Relaxed structures from a DFT study of interstitial Ge at the 90° Shockley partial in Ge (Fd-3m)

They can include metastable forms and reference structures, such as a clean host or a free molecule. Learned potentials proposed many of the starting structures, and made any amorphous part.

The defect in the dipole's cell (Ge577), relaxed in r2SCAN:
577
Lattice="19.6782 -19.7375 0.0104 21.9969 19.7375 -0.0297 0 0 16.0607" pbc="T T T"
Ge 20.518 -16.855 0.014
Ge 22.796 -16.021 0.012
Ge 22.698 -13.566 0.007
Ge 18.075 -12.724 0.008
Ge 24.974 -12.706 0.002
Ge 11.017 -10.29 0.008
Ge 18.029 -10.258 0.005
Ge 24.933 -10.27 -0.002
Ge 20.347 -9.445 0.003
Ge 20.366 -6.983 0.005
Ge 29.536 -6.281 -0.008
Ge 15.729 -6.15 -0.001
Ge 22.686 -6.165 0
Ge 8.611 -6.148 0.006
Ge 29.581 -3.874 -0.007
Ge 15.826 -3.682 0.001
Ge 22.779 -3.703 0.001
Ge 3.833 -2.881 0.02
Ge 18.196 -2.871 0.002
Ge 25.097 -2.869 -0.01
Ge 31.807 -2.917 -0.008
Ge 18.507 -0.418 0.009
Ge 25.52 -0.428 0.003
Ge 1.15 0.417 0.039
Ge 20.842 0.421 -0.002
Ge 28.279 2.755 -0.002
Ge 7.679 2.917 -0.007
Ge 21.153 2.873 0.004
Ge 14.357 3.025 0.015
Ge 30.715 3.523 0.01
Ge 23.506 3.696 0.006
Ge 37.867 3.728 -0.021
Ge 16.657 3.778 0.003
Ge 30.694 6.04 0
Ge 16.719 6.215 0
Ge 23.615 6.158 0
Ge 33.027 6.947 -0.018
Ge 19.025 7.017 -0.003
Ge 25.963 6.957 0.004
Ge 25.988 9.43 -0.004
Ge 19.044 9.464 -0.005
Ge 28.323 10.243 0.006
Ge 14.457 10.259 -0.009
Ge 21.349 10.288 -0.009
Ge 14.427 12.689 -0.009
Ge 21.313 12.745 -0.012
Ge 28.293 12.726 -0.007
Ge 16.701 13.55 -0.017
Ge 23.621 13.563 -0.013
Ge 23.526 16.024 -0.013
Ge 18.885 16.854 -0.021
Ge 3.511 -0.415 0.086
Ge 7.953 0.448 0.071
Ge 13.913 0.649 0.275
Ge 11.599 0.655 1.307
Ge 32.628 0.387 1.746
Ge 11.044 3.008 1.841
Ge 12.195 -6.083 1.94
Ge 12.228 -3.577 1.874
Ge 8.721 7.07 1.934
Ge 17.065 -16.839 2.02
Ge 19.358 -16.01 2.023
Ge 19.244 -13.554 2.017
Ge 26.13 -13.526 1.996
Ge 14.575 -12.724 2.016
Ge 21.543 -12.737 2.013
Ge 21.493 -10.283 2.01
Ge 14.535 -10.249 2.007
Ge 28.376 -10.246 1.975
Ge 23.791 -9.462 2.009
Ge 30.692 -9.492 1.996
Ge 9.844 -9.443 2.019
Ge 16.865 -9.431 2.017
Ge 30.673 -7.074 1.996
Ge 16.881 -6.96 2.02
Ge 23.796 -7.019 2.008
Ge 9.843 -6.932 2.008
Ge 19.221 -6.155 2.016
Ge 26.097 -6.226 1.994
Ge 32.958 -6.248 2.005
Ge 26.13 -3.791 1.99
Ge 32.917 -3.821 1.965
Ge 5.037 -3.694 2.032
Ge 19.317 -3.691 2.023
Ge 28.432 -3.087 1.989
Ge 21.662 -2.871 2.013
Ge 35.153 -2.916 1.993
Ge 7.356 -2.829 2.042
Ge 14.669 -2.813 1.986
Ge 34.912 -0.454 1.959
Ge 21.927 -0.416 2.012
Ge 17.477 0.43 2.038
Ge 24.288 0.401 1.964
Ge 39.386 0.433 1.993
Ge 24.662 2.848 2.002
Ge 32.037 2.777 2.005
Ge 4.275 2.886 2.014
Ge 17.716 2.888 2.012
Ge 27.074 3.615 1.988
Ge 20.039 3.711 2.01
Ge 34.342 3.698 1.99
Ge 6.518 3.769 1.979
Ge 13.273 3.904 1.995
Ge 27.144 6.1 1.997
Ge 20.146 6.169 2.003
Ge 34.252 6.165 1.99
Ge 13.301 6.31 2.003
Ge 29.516 6.877 2.015
Ge 22.469 6.994 2.002
Ge 15.606 7.054 2.006
Ge 29.521 9.395 2.005
Ge 15.603 9.486 2.007
Ge 22.501 9.456 1.999
Ge 17.898 10.296 1.997
Ge 24.825 10.272 1.998
Ge 17.856 12.741 1.99
Ge 24.797 12.741 1.997
Ge 20.146 13.568 1.993
Ge 27.118 13.572 1.998
Ge 20.047 16.021 1.985
Ge 22.331 16.851 1.989
Ge 22.03 19.315 2.002
Ge 28.879 -0.705 2.073
Ge 15.167 -0.381 2.081
Ge 4.682 0.435 2.092
Ge 7.093 -0.356 2.198
Ge 31.099 -0.696 3.217
Ge 11.738 -0.355 3.607
Ge 31.739 -3.015 3.946
Ge 11.126 -2.764 3.909
Ge 27.648 0.311 3.945
Ge 9.892 3.859 3.862
Ge 9.878 6.283 3.918
Ge 20.526 -16.849 4.033
Ge 22.804 -16.01 4.032
Ge 22.698 -13.56 4.022
Ge 15.765 -13.548 4.025
Ge 18.078 -12.729 4.027
Ge 24.984 -12.731 4.015
Ge 11.009 -10.304 4.024
Ge 18.032 -10.266 4.022
Ge 24.934 -10.289 4.013
Ge 20.349 -9.452 4.02
Ge 27.226 -9.473 3.994
Ge 13.339 -9.425 4.007
Ge 20.367 -6.993 4.02
Ge 27.211 -7.048 4.005
Ge 13.346 -6.921 3.985
Ge 29.526 -6.328 4.016
Ge 22.683 -6.17 4.017
Ge 8.682 -6.061 4.026
Ge 15.707 -6.126 4.026
Ge 29.509 -3.925 3.996
Ge 22.775 -3.714 4.021
Ge 36.312 -3.733 3.995
Ge 15.776 -3.645 4.035
Ge 8.669 -3.538 4.021
Ge 3.803 -2.89 4.028
Ge 18.166 -2.859 4.031
Ge 25.095 -2.903 4.011
Ge 3.485 -0.424 4.037
Ge 25.313 -0.446 3.994
Ge 38.303 -0.411 4.009
Ge 1.159 0.425 4.018
Ge 20.829 0.422 4.043
Ge 35.967 0.443 3.957
Ge 28.197 2.74 4.01
Ge 14.295 2.913 3.977
Ge 21.158 2.874 4.015
Ge 35.566 2.892 3.997
Ge 7.629 3.018 4.013
Ge 30.698 3.415 4.038
Ge 16.605 3.721 4.013
Ge 23.512 3.697 4.001
Ge 37.875 3.728 4.005
Ge 30.688 5.98 4.028
Ge 16.699 6.176 4.008
Ge 23.624 6.164 4.004
Ge 33.016 6.924 4.001
Ge 19.009 6.994 4.007
Ge 25.975 6.965 3.994
Ge 12.166 7.077 4.009
Ge 19.034 9.447 3.999
Ge 26.007 9.447 3.998
Ge 12.155 9.495 4.011
Ge 14.454 10.293 4.013
Ge 21.34 10.274 4.004
Ge 28.348 10.276 3.998
Ge 14.423 12.729 4.015
Ge 21.304 12.732 3.998
Ge 28.341 12.778 3.997
Ge 16.707 13.556 3.998
Ge 23.609 13.552 4
Ge 23.505 16.011 3.996
Ge 18.897 16.859 3.995
Ge 18.468 -0.404 4.092
Ge 14.031 0.45 4.062
Ge 8.059 0.63 4.3
Ge 10.365 0.644 5.344
Ge 30.874 -0.268 5.509
Ge 10.929 2.986 5.869
Ge 17.059 -16.847 6.049
Ge 19.355 -16.015 6.046
Ge 19.245 -13.557 6.038
Ge 26.131 -13.509 6.037
Ge 14.568 -12.733 6.03
Ge 21.545 -12.735 6.034
Ge 14.529 -10.256 6.015
Ge 21.496 -10.279 6.031
Ge 28.387 -10.254 5.996
Ge 23.798 -9.456 6.022
Ge 30.689 -9.459 6.028
Ge 9.838 -9.45 6.031
Ge 16.861 -9.442 6.026
Ge 16.881 -6.974 6.023
Ge 23.802 -7.009 6.026
Ge 30.675 -7.039 6.037
Ge 9.84 -6.943 6.031
Ge 19.22 -6.165 6.025
Ge 26.108 -6.21 6.019
Ge 32.944 -6.175 6.018
Ge 12.187 -6.091 6.008
Ge 26.157 -3.773 6.029
Ge 5.018 -3.717 6.024
Ge 19.319 -3.704 6.026
Ge 32.9 -3.718 6.021
Ge 12.213 -3.587 5.984
Ge 28.474 -3.055 6.021
Ge 21.662 -2.876 6.027
Ge 35.17 -2.914 5.999
Ge 7.317 -2.826 6.016
Ge 28.563 -0.613 6.015
Ge 34.957 -0.453 5.969
Ge 21.942 -0.422 6.034
Ge 24.268 0.417 6.016
Ge 39.434 0.432 6.003
Ge 4.282 2.899 6.028
Ge 17.701 2.882 6.026
Ge 24.633 2.864 6.013
Ge 13.238 3.748 5.995
Ge 20.035 3.704 6.019
Ge 27.023 3.65 5.993
Ge 34.354 3.683 6.027
Ge 6.53 3.793 6.042
Ge 27.124 6.126 6.004
Ge 13.273 6.194 5.999
Ge 20.144 6.167 6.015
Ge 34.24 6.157 6.014
Ge 29.49 6.909 6.001
Ge 15.574 7.009 6.011
Ge 22.471 6.984 6.012
Ge 8.738 7.051 5.953
Ge 22.5 9.447 6.009
Ge 29.509 9.414 6.002
Ge 15.589 9.454 6.011
Ge 17.892 10.267 6.004
Ge 24.825 10.257 6.007
Ge 17.862 12.712 5.993
Ge 24.791 12.726 6.003
Ge 20.149 13.558 6.005
Ge 27.109 13.552 6.002
Ge 20.058 16.014 6
Ge 22.343 16.85 6.008
Ge 22.094 19.323 6.016
Ge 14.622 -2.811 6.068
Ge 6.811 -0.386 6.126
Ge 4.511 0.431 6.069
Ge 17.302 0.438 6.102
Ge 32.01 2.816 6.14
Ge 14.881 -0.343 6.205
Ge 32.78 0.473 6.684
Ge 10.23 -0.388 7.62
Ge 10.846 -2.802 7.915
Ge 9.896 3.845 7.909
Ge 22.808 -16.012 8.047
Ge 15.745 -13.562 8.044
Ge 22.71 -13.555 8.04
Ge 18.063 -12.734 8.044
Ge 24.986 -12.689 8.036
Ge 11.005 -10.301 8.043
Ge 18.021 -10.268 8.04
Ge 24.952 -10.247 8.032
Ge 13.342 -9.454 8.023
Ge 20.341 -9.449 8.037
Ge 27.252 -9.429 8.005
Ge 13.37 -6.965 8
Ge 20.359 -6.988 8.039
Ge 27.265 -6.988 8.023
Ge 15.722 -6.157 8.032
Ge 22.68 -6.167 8.036
Ge 29.576 -6.19 8.041
Ge 8.609 -6.147 8.034
Ge 36.319 -3.787 7.994
Ge 8.525 -3.67 8.026
Ge 15.821 -3.686 8.034
Ge 22.772 -3.707 8.04
Ge 3.833 -2.885 8.049
Ge 18.19 -2.874 8.035
Ge 25.096 -2.885 8.036
Ge 18.506 -0.421 8.043
Ge 25.33 -0.426 8.035
Ge 38.361 -0.43 8.007
Ge 20.84 0.422 8.033
Ge 27.666 0.386 8.035
Ge 36.044 0.366 7.986
Ge 28.155 2.82 8.012
Ge 35.542 2.814 8.041
Ge 7.681 2.917 8.024
Ge 21.151 2.874 8.031
Ge 14.361 3.022 8.043
Ge 23.504 3.697 8.03
Ge 37.845 3.709 8.031
Ge 16.661 3.778 8.029
Ge 30.641 6.082 8.025
Ge 16.721 6.217 8.022
Ge 23.615 6.159 8.024
Ge 9.871 6.267 7.961
Ge 32.996 6.928 8.019
Ge 12.17 7.04 8.001
Ge 19.028 7.018 8.022
Ge 25.964 6.954 8.021
Ge 25.987 9.427 8.018
Ge 12.161 9.46 8.005
Ge 19.045 9.467 8.018
Ge 28.323 10.237 8.017
Ge 14.45 10.286 8.009
Ge 21.353 10.282 8.018
Ge 14.417 12.727 8.013
Ge 21.315 12.739 8.014
Ge 28.292 12.721 8.012
Ge 16.716 13.518 7.996
Ge 23.623 13.556 8.015
Ge 23.526 16.017 8.015
Ge 18.897 16.839 8.004
Ge 20.533 -16.852 8.052
Ge 29.618 -3.741 8.067
Ge 31.927 -2.937 8.132
Ge 3.528 -0.417 8.123
Ge 1.178 0.421 8.084
Ge 7.953 0.448 8.102
Ge 30.591 3.582 8.052
Ge 13.918 0.647 8.304
Ge 32.554 -0.645 8.843
Ge 11.602 0.653 9.334
Ge 12.226 -3.575 9.904
Ge 34.843 -0.639 9.86
Ge 11.047 3.006 9.869
Ge 19.247 -13.554 10.047
Ge 26.133 -13.527 10.027
Ge 14.51 -12.794 10.047
Ge 21.548 -12.728 10.043
Ge 14.501 -10.297 10.038
Ge 21.504 -10.272 10.04
Ge 28.377 -10.248 10.008
Ge 16.839 -9.461 10.048
Ge 30.69 -9.497 10.02
Ge 9.837 -9.436 10.05
Ge 23.806 -9.438 10.04
Ge 30.679 -7.08 10.027
Ge 23.822 -6.988 10.039
Ge 9.841 -6.927 10.038
Ge 19.207 -6.167 10.049
Ge 26.131 -6.171 10.03
Ge 12.192 -6.08 9.971
Ge 26.207 -3.72 10.038
Ge 35.234 -3.038 10.038
Ge 21.652 -2.873 10.05
Ge 14.668 -2.811 10.018
Ge 28.716 -0.463 10.028
Ge 39.399 0.422 10.03
Ge 4.281 2.885 10.046
Ge 17.721 2.89 10.041
Ge 24.639 2.865 10.043
Ge 34.179 3.522 10.027
Ge 20.046 3.713 10.044
Ge 6.522 3.769 10.01
Ge 13.277 3.901 10.022
Ge 34.165 6.048 10.021
Ge 27.124 6.131 10.039
Ge 20.149 6.172 10.034
Ge 13.305 6.304 10.03
Ge 22.475 6.99 10.036
Ge 8.722 7.068 9.964
Ge 15.608 7.055 10.025
Ge 29.507 9.425 10.033
Ge 15.605 9.487 10.021
Ge 22.502 9.453 10.03
Ge 17.902 10.291 10.026
Ge 24.829 10.264 10.03
Ge 17.86 12.733 10.023
Ge 24.797 12.734 10.027
Ge 20.151 13.558 10.021
Ge 27.12 13.563 10.026
Ge 20.049 16.008 10.016
Ge 22.332 16.844 10.019
Ge 22.041 19.31 10.035
Ge 17.07 -16.852 10.053
Ge 19.36 -16.011 10.054
Ge 16.865 -6.981 10.052
Ge 32.971 -6.298 10.08
Ge 32.969 -3.886 10.109
Ge 5.036 -3.702 10.061
Ge 19.307 -3.7 10.055
Ge 28.519 -2.924 10.069
Ge 7.355 -2.831 10.072
Ge 15.17 -0.38 10.114
Ge 21.905 -0.415 10.064
Ge 4.688 0.433 10.129
Ge 17.482 0.433 10.073
Ge 24.253 0.419 10.057
Ge 31.696 2.78 10.111
Ge 27.035 3.655 10.053
Ge 29.488 6.925 10.053
Ge 7.096 -0.358 10.232
Ge 30.998 0.396 10.322
Ge 11.738 -0.353 11.636
Ge 11.125 -2.762 11.939
Ge 35.836 0.358 11.927
Ge 9.893 3.853 11.89
Ge 9.878 6.275 11.946
Ge 15.742 -13.578 12.046
Ge 24.985 -12.728 12.043
Ge 18.025 -10.278 12.049
Ge 24.939 -10.285 12.042
Ge 20.344 -9.456 12.047
Ge 27.229 -9.465 12.022
Ge 13.335 -9.424 12.035
Ge 20.369 -6.994 12.047
Ge 27.223 -7.038 12.035
Ge 13.346 -6.92 12.013
Ge 29.533 -6.307 12.027
Ge 22.687 -6.164 12.045
Ge 29.56 -3.902 12.044
Ge 22.785 -3.706 12.047
Ge 25.106 -2.881 12.045
Ge 38.226 -0.432 11.986
Ge 35.513 2.827 12.006
Ge 14.296 2.914 12.008
Ge 7.63 3.013 12.043
Ge 16.607 3.724 12.041
Ge 37.831 3.692 12.013
Ge 16.699 6.179 12.034
Ge 23.624 6.165 12.047
Ge 33.004 6.929 12.034
Ge 19.01 6.996 12.04
Ge 12.166 7.067 12.033
Ge 26.005 9.45 12.041
Ge 12.156 9.482 12.034
Ge 19.033 9.45 12.036
Ge 14.465 10.249 12.046
Ge 21.341 10.273 12.037
Ge 28.345 10.282 12.042
Ge 21.302 12.73 12.033
Ge 28.339 12.78 12.033
Ge 16.718 13.524 12.047
Ge 23.609 13.548 12.032
Ge 23.502 16.007 12.028
Ge 18.904 16.848 12.029
Ge 20.531 -16.852 12.06
Ge 22.806 -16.01 12.06
Ge 22.7 -13.559 12.051
Ge 18.06 -12.745 12.05
Ge 11.008 -10.3 12.05
Ge 8.68 -6.059 12.058
Ge 15.705 -6.126 12.056
Ge 36.336 -3.776 12.076
Ge 15.774 -3.644 12.065
Ge 8.668 -3.537 12.052
Ge 31.799 -3.009 12.092
Ge 3.802 -2.896 12.059
Ge 18.164 -2.857 12.063
Ge 3.482 -0.429 12.071
Ge 18.469 -0.401 12.132
Ge 25.356 -0.426 12.061
Ge 27.696 0.35 12.082
Ge 1.155 0.421 12.054
Ge 20.832 0.425 12.099
Ge 14.03 0.452 12.092
Ge 28.17 2.794 12.079
Ge 21.162 2.877 12.056
Ge 30.602 3.599 12.144
Ge 23.517 3.699 12.06
Ge 30.647 6.091 12.088
Ge 25.975 6.969 12.052
Ge 14.445 12.668 12.065
Ge 8.06 0.626 12.333
Ge 31.245 -0.646 12.508
Ge 10.366 0.643 13.376
Ge 29.035 -0.663 13.885
Ge 10.929 2.985 13.9
Ge 14.534 -10.252 14.039
Ge 28.381 -10.267 14.02
Ge 23.796 -9.456 14.048
Ge 30.684 -9.479 14.045
Ge 30.669 -7.066 14.047
Ge 16.886 -6.97 14.05
Ge 26.111 -6.196 14.042
Ge 12.188 -6.087 14.037
Ge 12.214 -3.585 14.014
Ge 28.488 -3.038 14.043
Ge 35.137 -2.926 14.044
Ge 7.317 -2.827 14.048
Ge 34.903 -0.461 14.011
Ge 39.362 0.417 14.007
Ge 13.237 3.749 14.025
Ge 34.332 3.688 14.031
Ge 13.271 6.194 14.03
Ge 20.141 6.169 14.05
Ge 34.25 6.158 14.034
Ge 8.735 7.041 13.979
Ge 15.578 6.996 14.046
Ge 22.497 9.449 14.046
Ge 17.892 10.266 14.048
Ge 24.823 10.261 14.047
Ge 24.789 12.729 14.039
Ge 20.147 13.562 14.041
Ge 27.109 13.552 14.039
Ge 20.058 16.02 14.041
Ge 22.342 16.851 14.04
Ge 22.047 19.319 14.033
Ge 17.046 -16.854 14.055
Ge 19.345 -16.023 14.062
Ge 19.239 -13.562 14.06
Ge 26.127 -13.516 14.065
Ge 14.57 -12.728 14.051
Ge 21.54 -12.739 14.059
Ge 21.495 -10.281 14.056
Ge 9.841 -9.444 14.062
Ge 16.865 -9.438 14.052
Ge 23.808 -7.007 14.051
Ge 9.842 -6.939 14.06
Ge 32.958 -6.257 14.062
Ge 19.225 -6.161 14.053
Ge 26.173 -3.754 14.052
Ge 32.904 -3.837 14.085
Ge 5.017 -3.717 14.057
Ge 19.325 -3.7 14.053
Ge 21.668 -2.871 14.054
Ge 14.622 -2.809 14.098
Ge 21.978 -0.419 14.079
Ge 4.509 0.428 14.099
Ge 17.295 0.442 14.135
Ge 24.323 0.404 14.095
Ge 32.627 0.391 14.138
Ge 32.022 2.796 14.064
Ge 4.279 2.895 14.057
Ge 17.698 2.886 14.058
Ge 24.654 2.857 14.071
Ge 27.047 3.642 14.092
Ge 20.032 3.707 14.056
Ge 6.528 3.788 14.07
Ge 27.131 6.122 14.067
Ge 29.485 6.94 14.084
Ge 22.468 6.987 14.051
Ge 15.596 9.433 14.05
Ge 29.506 9.434 14.058
Ge 17.861 12.713 14.05
Ge 6.81 -0.388 14.158
Ge 14.876 -0.34 14.236
Ge 10.23 -0.389 15.652
Ge 10.847 -2.802 15.946
Ge 9.894 3.845 15.94
Ge 27.231 -9.463 16.028
Ge 13.354 -9.443 16.049
Ge 13.376 -6.957 16.027
Ge 27.228 -7.035 16.043
Ge 36.297 -3.737 16.045
Ge 31.312 -0.488 15.958
Ge 38.307 -0.416 16.04
Ge 28.012 0.267 15.998
Ge 35.988 0.417 16.011
Ge 35.565 2.874 16.038
Ge 9.868 6.266 15.991
Ge 12.166 7.042 16.032
Ge 12.156 9.463 16.034
Ge 15.761 -13.543 16.064
Ge 8.526 -3.671 16.057
